Relaxed structures: Ni3Sn4 with Sb on 6 of 12 Sn sites

The cell and atoms relaxed within their starting symmetry. The learned potential PET-MAD chose the sites of any additives.

The crystal (Ni3Sb2Sn2), relaxed in r2SCAN:
{"group": "Cm", "cell": {"a": 12.202, "b": 4.045, "c": 5.275, "beta": 103.45}, "sites": [["Ni", "2a", 0.0013, 0, 0.0075], ["Ni", "2a", 0.2205, 0, 0.3328], ["Ni", "2a", 0.2813, 0.5, 0.6617], ["Sb", "2a", 0.0731, 0.5, 0.3157], ["Sb", "2a", 0.325, 0.5, 0.1779], ["Sn", "2a", 0.1708, 0, 0.8093], ["Sn", "2a", 0.4281, 0, 0.6951]]}
